Relaxed surfaces of Ni9Pd2B10 (Pm-3m)

Miller indices refer to the conventional cell with roughly a = 7.3 Å. A slab's termination, or an adsorbate's site, needn't be the most stable one. Unless it was free, the lattice is the bulk crystal's, which may come from another functional.

A (100) slab (40 B, 36 Ni and 8 Pd atoms), relaxed in r2SCAN with the first 42 atoms held:
84
Lattice="7.2483 0 0 0 7.2483 0 0 0 27.2748" pbc="T T F"
Pd 3.624 0 5.691
Pd 0 3.624 5.691
Ni 1.765 1.765 6.225
Ni 5.483 1.765 6.225
Ni 1.765 5.483 6.225
Ni 5.483 5.483 6.225
Pd 3.624 3.624 6.516
B 2.177 0 7.217
B 5.072 0 7.217
B 0 2.177 7.217
B 0 5.072 7.217
Ni 0 0 7.429
Ni 3.624 1.347 8.102
B 1.473 1.473 8.06
B 5.775 1.473 8.06
Ni 1.347 3.624 8.102
Ni 5.901 3.624 8.102
B 1.473 5.775 8.06
B 5.775 5.775 8.06
Ni 3.624 5.901 8.102
Ni 1.846 0 9.514
Ni 5.402 0 9.514
Ni 0 1.846 9.514
B 2.122 2.122 9.514
B 5.126 2.122 9.514
Pd 3.624 3.624 9.514
B 2.122 5.126 9.514
B 5.126 5.126 9.514
Ni 0 5.402 9.514
Ni 3.624 1.383 10.897
Ni 1.383 3.624 10.897
Ni 5.866 3.624 10.897
Ni 3.624 5.866 10.897
B 1.538 1.538 11.052
B 5.711 1.538 11.052
B 1.538 5.711 11.052
B 5.711 5.711 11.052
Ni 0 0 11.36
B 2.122 0 11.636
B 5.126 0 11.636
B 0 2.122 11.636
B 0 5.126 11.636
Ni 1.377 1.377 13.146
Ni 5.871 1.377 13.146
Ni 1.377 5.871 13.146
Ni 5.871 5.871 13.146
Pd 3.624 0 13.154
Pd 0 3.624 13.154
Pd 3.624 3.624 13.848
B 2.124 0 14.647
B 5.124 0 14.647
B 0 2.124 14.647
B 0 5.124 14.647
Ni 0 0 14.879
B 1.549 1.549 15.24
B 5.699 1.549 15.24
B 1.549 5.699 15.24
B 5.699 5.699 15.24
Ni 3.624 1.377 15.43
Ni 1.377 3.624 15.43
Ni 5.872 3.624 15.43
Ni 3.624 5.872 15.43
Ni 1.802 0 16.722
Ni 5.446 0 16.722
Ni 0 1.802 16.722
Ni 0 5.446 16.722
B 2.107 2.107 16.835
B 5.142 2.107 16.835
Pd 3.624 3.624 16.823
B 2.107 5.142 16.835
B 5.142 5.142 16.835
Ni 3.624 1.328 18.151
Ni 1.328 3.624 18.151
Ni 5.92 3.624 18.151
Ni 3.624 5.92 18.151
B 1.525 1.525 18.474
B 5.723 1.525 18.474
B 1.525 5.723 18.474
B 5.723 5.723 18.474
Ni 0 0 18.75
B 2.2 0 18.789
B 5.048 0 18.789
B 0 2.2 18.789
B 0 5.048 18.789

A (100) slab with H added as an adsorbate (40 B, 1 H, 36 Ni and 8 Pd atoms), relaxed in r2SCAN with the first 42 atoms held:
85
Lattice="7.2483 0 0 0 7.2483 0 0 0 27.2748" pbc="T T F"
Ni 0 0 6.037
B 2.204 0 6.007
B 5.044 0 6.007
B 0 2.204 6.007
B 0 5.044 6.007
B 1.525 1.525 6.328
B 5.723 1.525 6.328
B 1.525 5.723 6.328
B 5.723 5.723 6.328
Ni 3.624 1.332 6.654
Ni 1.332 3.624 6.654
Ni 5.916 3.624 6.654
Ni 3.624 5.916 6.654
B 2.111 2.111 7.972
B 5.138 2.111 7.972
Pd 3.624 3.624 8.001
B 2.111 5.138 7.972
B 5.138 5.138 7.972
Ni 1.809 0 8.064
Ni 5.439 0 8.064
Ni 0 1.809 8.064
Ni 0 5.439 8.064
Ni 3.624 1.383 9.395
Ni 1.383 3.624 9.395
Ni 5.866 3.624 9.395
Ni 3.624 5.866 9.395
B 1.538 1.538 9.55
B 5.711 1.538 9.55
B 1.538 5.711 9.55
B 5.711 5.711 9.55
Ni 0 0 9.859
B 2.122 0 10.135
B 5.126 0 10.135
B 0 2.122 10.135
B 0 5.126 10.135
Pd 3.624 0 11.636
Ni 1.383 1.383 11.636
Ni 5.866 1.383 11.636
Pd 0 3.624 11.636
Pd 3.624 3.624 11.636
Ni 1.383 5.866 11.636
Ni 5.866 5.866 11.636
B 7.247 2.121 13.141
B 7.247 5.125 13.143
B 2.121 7.247 13.141
B 5.125 7.247 13.143
Ni 7.247 7.247 13.428
B 1.53 1.53 13.724
B 5.715 1.533 13.722
B 1.533 5.715 13.722
B 5.714 5.714 13.725
Ni 3.622 1.378 13.876
Ni 1.378 3.622 13.876
Ni 5.868 3.624 13.878
Ni 3.624 5.868 13.878
B 2.115 2.115 15.246
B 5.126 2.119 15.243
B 2.119 5.126 15.243
B 5.127 5.127 15.249
Ni 7.24 1.86 15.3
Pd 3.623 3.623 15.271
Ni 7.242 5.387 15.301
Ni 1.86 7.24 15.3
Ni 5.387 7.242 15.301
Ni 3.626 1.345 16.657
B 1.488 1.488 16.726
B 5.761 1.48 16.719
Ni 1.345 3.626 16.657
Ni 5.872 3.631 16.695
B 1.48 5.761 16.719
B 5.773 5.773 16.727
Ni 3.631 5.872 16.695
Ni 0.007 0.007 17.4
B 2.186 -0.001 17.541
B -0.001 2.186 17.541
B 5.07 0.004 17.559
B 0.004 5.07 17.559
Pd 3.591 3.591 18.341
Ni 1.713 1.713 18.606
Ni 5.501 1.778 18.557
Ni 1.778 5.501 18.557
Ni 5.466 5.466 18.556
Pd 3.636 0.014 19.088
Pd 0.014 3.636 19.088
H 2.707 2.707 19.497

A (100) slab with H added as an adsorbate (40 B, 1 H, 36 Ni and 8 Pd atoms), relaxed in r2SCAN with the first 42 atoms held:
85
Lattice="7.2483 0 0 0 7.2483 0 0 0 27.2748" pbc="T T F"
Ni 0 0 6.037
B 2.204 0 6.007
B 5.044 0 6.007
B 0 2.204 6.007
B 0 5.044 6.007
B 1.525 1.525 6.328
B 5.723 1.525 6.328
B 1.525 5.723 6.328
B 5.723 5.723 6.328
Ni 3.624 1.332 6.654
Ni 1.332 3.624 6.654
Ni 5.916 3.624 6.654
Ni 3.624 5.916 6.654
B 2.111 2.111 7.972
B 5.138 2.111 7.972
Pd 3.624 3.624 8.001
B 2.111 5.138 7.972
B 5.138 5.138 7.972
Ni 1.809 0 8.064
Ni 5.439 0 8.064
Ni 0 1.809 8.064
Ni 0 5.439 8.064
Ni 3.624 1.383 9.395
Ni 1.383 3.624 9.395
Ni 5.866 3.624 9.395
Ni 3.624 5.866 9.395
B 1.538 1.538 9.55
B 5.711 1.538 9.55
B 1.538 5.711 9.55
B 5.711 5.711 9.55
Ni 0 0 9.859
B 2.122 0 10.135
B 5.126 0 10.135
B 0 2.122 10.135
B 0 5.126 10.135
Pd 3.624 0 11.636
Ni 1.383 1.383 11.636
Ni 5.866 1.383 11.636
Pd 0 3.624 11.636
Pd 3.624 3.624 11.636
Ni 1.383 5.866 11.636
Ni 5.866 5.866 11.636
B 0 2.123 13.133
B 0 5.129 13.142
B 2.121 7.245 13.138
B 5.127 7.245 13.138
Ni 0 7.247 13.435
B 1.536 1.536 13.708
B 5.713 1.536 13.708
B 1.53 5.72 13.739
B 5.718 5.72 13.739
Ni 3.624 1.39 13.864
Ni 1.39 3.635 13.869
Ni 5.858 3.635 13.869
Ni 3.624 5.862 13.872
B 2.124 2.127 15.221
B 5.125 2.127 15.221
Ni 0 1.882 15.259
Pd 3.624 3.627 15.275
B 2.122 5.141 15.273
B 5.127 5.141 15.273
Ni 0 5.385 15.294
Ni 1.887 7.248 15.291
Ni 5.362 7.248 15.291
Ni 3.624 1.354 16.67
B 1.498 1.519 16.695
B 5.751 1.519 16.695
Ni 1.356 3.637 16.658
Ni 5.893 3.637 16.658
Ni 3.624 5.898 16.665
B 1.544 5.732 16.805
B 5.704 5.732 16.805
Ni 0 0.11 17.156
B 0 5.054 17.429
B 2.171 0.003 17.527
B 5.077 0.003 17.527
B 0 2.191 17.533
Pd 3.624 3.572 18.182
Ni 1.737 1.716 18.559
Ni 5.511 1.716 18.559
Ni 1.233 5.952 18.761
Ni 6.015 5.952 18.761
Pd 0 3.681 19.04
Pd 3.624 7.145 19.054
H 0 5.436 19.914

A (100) slab with H added as an adsorbate (40 B, 1 H, 36 Ni and 8 Pd atoms), relaxed in r2SCAN with the first 42 atoms held:
85
Lattice="7.2483 0 0 0 7.2483 0 0 0 27.2748" pbc="T T F"
Ni 0 0 6.037
B 2.204 0 6.007
B 5.044 0 6.007
B 0 2.204 6.007
B 0 5.044 6.007
B 1.525 1.525 6.328
B 5.723 1.525 6.328
B 1.525 5.723 6.328
B 5.723 5.723 6.328
Ni 3.624 1.332 6.654
Ni 1.332 3.624 6.654
Ni 5.916 3.624 6.654
Ni 3.624 5.916 6.654
B 2.111 2.111 7.972
B 5.138 2.111 7.972
Pd 3.624 3.624 8.001
B 2.111 5.138 7.972
B 5.138 5.138 7.972
Ni 1.809 0 8.064
Ni 5.439 0 8.064
Ni 0 1.809 8.064
Ni 0 5.439 8.064
Ni 3.624 1.383 9.395
Ni 1.383 3.624 9.395
Ni 5.866 3.624 9.395
Ni 3.624 5.866 9.395
B 1.538 1.538 9.55
B 5.711 1.538 9.55
B 1.538 5.711 9.55
B 5.711 5.711 9.55
Ni 0 0 9.859
B 2.122 0 10.135
B 5.126 0 10.135
B 0 2.122 10.135
B 0 5.126 10.135
Pd 3.624 0 11.636
Ni 1.383 1.383 11.636
Ni 5.866 1.383 11.636
Pd 0 3.624 11.636
Pd 3.624 3.624 11.636
Ni 1.383 5.866 11.636
Ni 5.866 5.866 11.636
B 2.12 0 13.139
B 5.126 0 13.141
B -0.001 2.122 13.143
B -0.001 5.126 13.143
Ni 7.245 0 13.426
B 1.532 1.531 13.721
B 5.715 1.535 13.723
B 1.532 5.717 13.721
B 5.715 5.713 13.723
Ni 3.625 1.382 13.874
Ni 1.38 3.624 13.877
Ni 5.869 3.624 13.881
Ni 3.625 5.866 13.874
B 2.12 2.116 15.241
B 5.129 2.121 15.248
B 2.12 5.133 15.241
B 5.129 5.127 15.248
Ni 1.859 0 15.296
Ni 5.382 0 15.295
Ni 7.239 1.854 15.304
Pd 3.628 3.624 15.282
Ni 7.239 5.394 15.304
Ni 1.345 3.624 16.623
Ni 3.637 1.348 16.665
B 1.488 1.476 16.721
B 5.766 1.475 16.724
Ni 5.881 3.624 16.719
B 1.488 5.772 16.721
B 5.766 5.774 16.724
Ni 3.637 5.9 16.665
Ni 0.008 0 17.394
B 0.009 2.177 17.549
B 0.009 5.072 17.549
B 2.19 0 17.555
B 5.074 0 17.568
Pd 3.603 3.624 18.349
Ni 1.794 1.776 18.559
Ni 5.504 1.785 18.559
Ni 1.794 5.472 18.559
Ni 5.504 5.463 18.559
Pd 3.652 0 19.089
Pd 0.067 3.624 19.093
H 2.093 3.624 19.317

A (100) slab with H added as an adsorbate (40 B, 1 H, 36 Ni and 8 Pd atoms), relaxed in r2SCAN with the first 42 atoms held:
85
Lattice="7.2483 0 0 0 7.2483 0 0 0 27.2748" pbc="T T F"
Ni 0 0 6.037
B 2.204 0 6.007
B 5.044 0 6.007
B 0 2.204 6.007
B 0 5.044 6.007
B 1.525 1.525 6.328
B 5.723 1.525 6.328
B 1.525 5.723 6.328
B 5.723 5.723 6.328
Ni 3.624 1.332 6.654
Ni 1.332 3.624 6.654
Ni 5.916 3.624 6.654
Ni 3.624 5.916 6.654
B 2.111 2.111 7.972
B 5.138 2.111 7.972
Pd 3.624 3.624 8.001
B 2.111 5.138 7.972
B 5.138 5.138 7.972
Ni 1.809 0 8.064
Ni 5.439 0 8.064
Ni 0 1.809 8.064
Ni 0 5.439 8.064
Ni 3.624 1.383 9.395
Ni 1.383 3.624 9.395
Ni 5.866 3.624 9.395
Ni 3.624 5.866 9.395
B 1.538 1.538 9.55
B 5.711 1.538 9.55
B 1.538 5.711 9.55
B 5.711 5.711 9.55
Ni 0 0 9.859
B 2.122 0 10.135
B 5.126 0 10.135
B 0 2.122 10.135
B 0 5.126 10.135
Pd 3.624 0 11.636
Ni 1.383 1.383 11.636
Ni 5.866 1.383 11.636
Pd 0 3.624 11.636
Pd 3.624 3.624 11.636
Ni 1.383 5.866 11.636
Ni 5.866 5.866 11.636
B 2.122 0 13.141
B 5.126 0 13.141
B 0 2.122 13.141
B 0 5.126 13.141
Ni 0 0 13.427
B 1.534 1.534 13.721
B 5.715 1.534 13.721
B 1.534 5.715 13.721
B 5.715 5.715 13.721
Ni 3.624 1.385 13.877
Ni 1.385 3.624 13.877
Ni 5.863 3.624 13.877
Ni 3.624 5.863 13.877
B 2.119 2.119 15.244
B 5.13 2.119 15.244
B 2.119 5.13 15.244
B 5.13 5.13 15.244
Ni 1.856 0 15.296
Ni 5.392 0 15.296
Ni 0 1.856 15.296
Pd 3.624 3.624 15.315
Ni 0 5.392 15.296
Ni 3.624 1.343 16.659
B 1.479 1.479 16.723
B 5.769 1.479 16.723
Ni 1.343 3.624 16.659
Ni 5.906 3.624 16.659
B 1.479 5.769 16.723
B 5.769 5.769 16.723
Ni 3.624 5.906 16.659
Ni 0 0 17.403
B 2.183 0 17.558
B 5.065 0 17.558
B 0 2.183 17.558
B 0 5.065 17.558
Pd 3.624 3.624 18.328
Ni 1.783 1.783 18.554
Ni 5.465 1.783 18.554
Ni 1.783 5.465 18.554
Ni 5.465 5.465 18.554
Pd 3.624 0 19.087
Pd 0 3.624 19.087
H 3.624 3.624 19.883

A (100) slab with S added as an adsorbate (40 B, 36 Ni, 8 Pd and 1 S atoms), relaxed in r2SCAN with the first 42 atoms held:
85
Lattice="7.2483 0 0 0 7.2483 0 0 0 27.2748" pbc="T T F"
Ni 0 0 6.037
B 2.204 0 6.007
B 5.044 0 6.007
B 0 2.204 6.007
B 0 5.044 6.007
B 1.525 1.525 6.328
B 5.723 1.525 6.328
B 1.525 5.723 6.328
B 5.723 5.723 6.328
Ni 3.624 1.332 6.654
Ni 1.332 3.624 6.654
Ni 5.916 3.624 6.654
Ni 3.624 5.916 6.654
B 2.111 2.111 7.972
B 5.138 2.111 7.972
Pd 3.624 3.624 8.001
B 2.111 5.138 7.972
B 5.138 5.138 7.972
Ni 1.809 0 8.064
Ni 5.439 0 8.064
Ni 0 1.809 8.064
Ni 0 5.439 8.064
Ni 3.624 1.383 9.395
Ni 1.383 3.624 9.395
Ni 5.866 3.624 9.395
Ni 3.624 5.866 9.395
B 1.538 1.538 9.55
B 5.711 1.538 9.55
B 1.538 5.711 9.55
B 5.711 5.711 9.55
Ni 0 0 9.859
B 2.122 0 10.135
B 5.126 0 10.135
B 0 2.122 10.135
B 0 5.126 10.135
Pd 3.624 0 11.636
Ni 1.383 1.383 11.636
Ni 5.866 1.383 11.636
Pd 0 3.624 11.636
Pd 3.624 3.624 11.636
Ni 1.383 5.866 11.636
Ni 5.866 5.866 11.636
B 2.12 0 13.134
B 5.129 0 13.134
B 0 2.12 13.134
B 0 5.129 13.134
Ni 0 0 13.447
B 1.533 1.533 13.728
B 5.716 1.533 13.728
B 1.533 5.716 13.728
B 5.716 5.716 13.728
Ni 3.624 1.389 13.865
Ni 1.389 3.624 13.865
Ni 5.859 3.624 13.865
Ni 3.624 5.859 13.865
Pd 3.624 3.624 15.233
Ni 1.895 0 15.269
Ni 5.353 0 15.269
Ni 0 1.895 15.269
B 2.119 2.119 15.257
B 5.129 2.119 15.257
B 2.119 5.129 15.257
B 5.129 5.129 15.257
Ni 0 5.353 15.269
Ni 3.624 1.364 16.659
Ni 1.364 3.624 16.659
Ni 5.885 3.624 16.659
Ni 3.624 5.885 16.659
B 1.548 1.548 16.782
B 5.7 1.548 16.782
B 1.548 5.7 16.782
B 5.7 5.7 16.782
Ni 0 0 16.964
B 2.186 0 17.463
B 5.062 0 17.463
B 0 2.186 17.463
B 0 5.062 17.463
Pd 3.624 3.624 18.078
Ni 1.24 1.24 18.784
Ni 6.009 1.24 18.784
Ni 1.24 6.009 18.784
Ni 6.009 6.009 18.784
Pd 3.624 0 18.995
Pd 0 3.624 18.995
S 0 0 20.168

A (100) slab with S added as an adsorbate (40 B, 36 Ni, 8 Pd and 1 S atoms), relaxed in r2SCAN with the first 42 atoms held:
85
Lattice="7.2483 0 0 0 7.2483 0 0 0 27.2748" pbc="T T F"
Ni 0 0 6.037
B 2.204 0 6.007
B 5.044 0 6.007
B 0 2.204 6.007
B 0 5.044 6.007
B 1.525 1.525 6.328
B 5.723 1.525 6.328
B 1.525 5.723 6.328
B 5.723 5.723 6.328
Ni 3.624 1.332 6.654
Ni 1.332 3.624 6.654
Ni 5.916 3.624 6.654
Ni 3.624 5.916 6.654
B 2.111 2.111 7.972
B 5.138 2.111 7.972
Pd 3.624 3.624 8.001
B 2.111 5.138 7.972
B 5.138 5.138 7.972
Ni 1.809 0 8.064
Ni 5.439 0 8.064
Ni 0 1.809 8.064
Ni 0 5.439 8.064
Ni 3.624 1.383 9.395
Ni 1.383 3.624 9.395
Ni 5.866 3.624 9.395
Ni 3.624 5.866 9.395
B 1.538 1.538 9.55
B 5.711 1.538 9.55
B 1.538 5.711 9.55
B 5.711 5.711 9.55
Ni 0 0 9.859
B 2.122 0 10.135
B 5.126 0 10.135
B 0 2.122 10.135
B 0 5.126 10.135
Pd 3.624 0 11.636
Ni 1.383 1.383 11.636
Ni 5.866 1.383 11.636
Pd 0 3.624 11.636
Pd 3.624 3.624 11.636
Ni 1.383 5.866 11.636
Ni 5.866 5.866 11.636
B 2.121 0 13.136
B 5.129 0 13.143
B 7.245 2.119 13.141
B 7.245 5.129 13.141
Ni 0 0 13.432
B 1.534 1.535 13.718
B 5.716 1.53 13.732
B 1.534 5.714 13.718
B 5.716 5.718 13.732
Ni 3.626 1.37 13.872
Ni 1.364 3.624 13.88
Ni 5.877 3.624 13.878
Ni 3.626 5.878 13.872
B 2.125 2.119 15.238
Pd 3.621 3.624 15.215
B 2.125 5.129 15.238
Ni 1.866 0 15.289
Ni 5.388 0 15.316
Ni 0.005 1.855 15.304
B 5.13 2.115 15.256
B 5.13 5.133 15.256
Ni 0.005 5.393 15.304
Ni 5.882 3.624 16.638
Ni 3.618 1.38 16.668
B 1.492 1.481 16.712
B 5.75 1.482 16.749
Ni 1.363 3.624 16.665
B 1.492 5.767 16.712
B 5.75 5.767 16.749
Ni 3.618 5.869 16.668
Ni 7.243 0 17.399
B 2.205 0 17.519
B 5.08 0 17.535
B 0.007 2.173 17.53
B 0.007 5.075 17.53
Pd 3.374 3.624 18.419
Ni 1.717 1.684 18.569
Ni 5.51 1.85 18.636
Ni 5.51 5.398 18.636
Ni 1.717 5.564 18.569
Pd 3.65 0 19.063
Pd 0.114 3.624 19.081
S 5.148 3.624 19.933

A (100) slab (40 B, 36 Ni and 8 Pd atoms), relaxed in r2SCAN with the first 42 atoms held:
84
Lattice="7.2483 0 0 0 7.2483 0 0 0 27.2748" pbc="T T F"
Ni 0 0 6.037
B 2.204 0 6.007
B 5.044 0 6.007
B 0 2.204 6.007
B 0 5.044 6.007
B 1.525 1.525 6.328
B 5.723 1.525 6.328
B 1.525 5.723 6.328
B 5.723 5.723 6.328
Ni 3.624 1.332 6.654
Ni 1.332 3.624 6.654
Ni 5.916 3.624 6.654
Ni 3.624 5.916 6.654
B 2.111 2.111 7.972
B 5.138 2.111 7.972
Pd 3.624 3.624 8.001
B 2.111 5.138 7.972
B 5.138 5.138 7.972
Ni 1.809 0 8.064
Ni 5.439 0 8.064
Ni 0 1.809 8.064
Ni 0 5.439 8.064
Ni 3.624 1.383 9.395
Ni 1.383 3.624 9.395
Ni 5.866 3.624 9.395
Ni 3.624 5.866 9.395
B 1.538 1.538 9.55
B 5.711 1.538 9.55
B 1.538 5.711 9.55
B 5.711 5.711 9.55
Ni 0 0 9.859
B 2.122 0 10.135
B 5.126 0 10.135
B 0 2.122 10.135
B 0 5.126 10.135
Pd 3.624 0 11.636
Ni 1.383 1.383 11.636
Ni 5.866 1.383 11.636
Pd 0 3.624 11.636
Pd 3.624 3.624 11.636
Ni 1.383 5.866 11.636
Ni 5.866 5.866 11.636
B 2.122 0 13.139
B 5.127 0 13.139
B 0.001 2.122 13.139
B 0.001 5.127 13.139
Ni 0.001 0 13.429
B 1.534 1.532 13.72
B 5.717 1.533 13.72
B 1.534 5.716 13.72
B 5.717 5.716 13.72
Ni 3.626 1.385 13.874
Ni 1.387 3.624 13.875
Ni 5.864 3.624 13.874
Ni 3.626 5.863 13.874
B 2.121 2.118 15.242
B 5.131 2.119 15.242
B 2.121 5.13 15.242
B 5.131 5.129 15.242
Ni 1.872 0 15.295
Ni 5.381 0 15.296
Ni 0.002 1.87 15.296
Pd 3.626 3.624 15.287
Ni 0.002 5.378 15.296
Ni 3.627 1.354 16.679
B 1.483 1.48 16.716
B 5.771 1.48 16.716
Ni 1.356 3.624 16.678
Ni 5.896 3.624 16.678
B 1.483 5.768 16.716
B 5.771 5.768 16.716
Ni 3.627 5.894 16.679
Ni 0.004 0 17.352
B 2.177 0 17.558
B 5.076 0 17.557
B 0.004 2.175 17.557
B 0.004 5.074 17.557
Pd 3.629 3.624 18.264
Ni 1.768 1.766 18.552
Ni 5.488 1.763 18.552
Ni 1.768 5.482 18.552
Ni 5.488 5.485 18.552
Pd 3.626 0 19.082
Pd 0.004 3.624 19.082
